Relaxed structures from a DFT study of the aqueous cleavage of the Si-H bond of Si(GeH3)(OH)2-H (a cluster model of SiGe) by HF; 3 further explicit waters

They can include metastable forms and fragments. Learned potentials proposed many of the starting structures.

The products' complex (1 F, 1 Ge, 13 H, 5 O and 1 Si atoms, singlet), relaxed in B3LYP-D4 in a continuum of water:
21
pbc="F F F"
O -1.36 0.747 -0.457
Si -0.69 -0.369 -1.436
O 0.764 -0.894 -0.923
Ge -2.06 -2.261 -1.879
H 0.92 3.092 -1.06
F -0.489 0.449 -2.831
O 1.119 0.562 2.877
O -1.482 0.24 2.139
O 2.401 0.793 0.408
H -1.432 0.545 0.522
H 1.39 -0.275 -0.462
H -1.352 -3.254 -2.821
H -3.386 -1.825 -2.533
H -2.384 -2.987 -0.559
H -0.542 0.304 2.453
H 1.629 0.635 2.037
H 1.504 -0.198 3.34
H -1.746 -0.677 2.307
H 1.513 3.118 -1.537
H 3.346 0.572 0.382
H 2.337 1.687 0.032

The products' complex (1 F, 1 Ge, 13 H, 5 O and 1 Si atoms, singlet), relaxed in B3LYP-D4 in a continuum of water:
21
pbc="F F F"
O -1.287 0.762 -0.566
Si -0.629 -0.443 -1.442
O 0.783 -0.985 -0.837
Ge -2.063 -2.301 -1.817
H 0.759 2.955 -1.003
F -0.34 0.27 -2.878
O 1.156 0.463 2.81
O -1.463 0.429 2.058
O 2.433 0.799 0.352
H -1.383 0.634 0.424
H 1.422 -0.343 -0.429
H -1.389 -3.353 -2.719
H -3.369 -1.84 -2.492
H -2.418 -2.964 -0.471
H -0.524 0.394 2.375
H 1.666 0.574 1.976
H 1.46 -0.382 3.178
H -1.839 -0.438 2.276
H 1.335 3.451 -1.061
H 3.388 0.633 0.291
H 2.301 1.684 -0.027

An intermediate (1 F, 1 Ge, 13 H, 5 O and 1 Si atoms, singlet), relaxed in B3LYP-D4 in a continuum of water:
21
pbc="F F F"
O -0.764 -1.39 -1.192
Si 0.578 -0.483 -1.784
O -0.399 1.003 -1.869
Ge 2.043 0.522 -0.164
H 0.792 -0.509 -3.257
F 1.581 -1.943 -1.659
O -1.619 1.929 0.278
O -1.858 -0.501 0.956
O -0.097 -1.096 2.762
H -0.549 -2.329 -1.071
H 0.768 -0.835 2.401
H 3.48 0.722 -0.715
H 1.608 1.903 0.391
H 2.23 -0.392 1.08
H -1.041 1.009 -2.596
H -1.121 1.671 -0.558
H -0.979 2.416 0.821
H -1.467 -0.906 0.095
H -1.807 0.524 0.794
H -0.188 -0.594 3.589
H -1.193 -0.72 1.697

An intermediate (1 F, 1 Ge, 13 H, 5 O and 1 Si atoms, singlet), relaxed in B3LYP-D4 in a continuum of water:
21
pbc="F F F"
O -0.69 -1.389 0.562
Si 0.479 -1.274 -0.655
O -0.312 0.463 -1.122
Ge 2.548 -0.183 -0.135
H 0.073 -1.662 -2.023
F 1.148 -2.822 -0.309
O -0.169 2.375 0.696
O -2.843 0.32 -1.957
O -0.704 0.498 2.583
H 0.032 0.287 3.178
H -1.262 0.413 -1.433
H 3.702 -0.769 -0.984
H 2.566 1.349 -0.34
H 2.918 -0.449 1.344
H 0.759 2.652 0.744
H -0.309 1.794 1.488
H -0.258 1.215 -0.453
H -3.385 -0.179 -1.324
H -2.921 -0.175 -2.788
H -0.67 -2.244 1.021
H -0.702 -0.221 1.907
